Relaxed surfaces of C2N9B9 (R3m)

Miller indices refer to the conventional cell with roughly a = 2.5 Å, c = 125.0 Å. A slab's termination, or an adsorbate's site, needn't be the most stable one. Unless it was free, the lattice is the bulk crystal's, which may come from another functional.

A (0001) slab (18 B, 4 C and 18 N atoms), relaxed in PBEsol with the first 31 atoms held:
40
Lattice="2.5464 0 0 -1.2732 2.2053 0 0 0 53.2343" pbc="T T F"
B 1.273 0.735 11.224
N 1.273 0.735 12.776
B 0 1.47 13.305
N 0 1.47 14.856
B 0 0 15.385
N 0 0 16.937
B 1.273 0.735 17.466
N 1.273 0.735 19.017
B 0 1.47 19.546
N 0 1.47 21.098
B 0 0 21.627
N 0 0 23.178
B 1.273 0.735 23.707
N 1.273 0.735 25.259
B 0 1.47 25.787
N 0 1.47 27.339
B 0 0 27.868
N 0 0 29.419
B 1.273 0.735 29.948
N 1.273 0.735 31.5
B 0 1.47 32.028
N 0 1.47 33.58
B 0 0 34.109
N 0 0 35.66
B 1.273 0.735 36.189
N 1.273 0.735 37.74
B 0 1.47 38.269
N 0 1.47 39.821
B 0 0 40.349
N 0 0 41.901
B 1.273 0.735 42.429
C 1.273 0.735 5.447
C 0 1.47 5.45
N 0 1.47 8.718
B 0 0 8.997
N 0 0 10.755
N 1.273 0.735 43.997
B 0 1.47 44.499
C 0 1.47 46.266
C 0 0 46.437
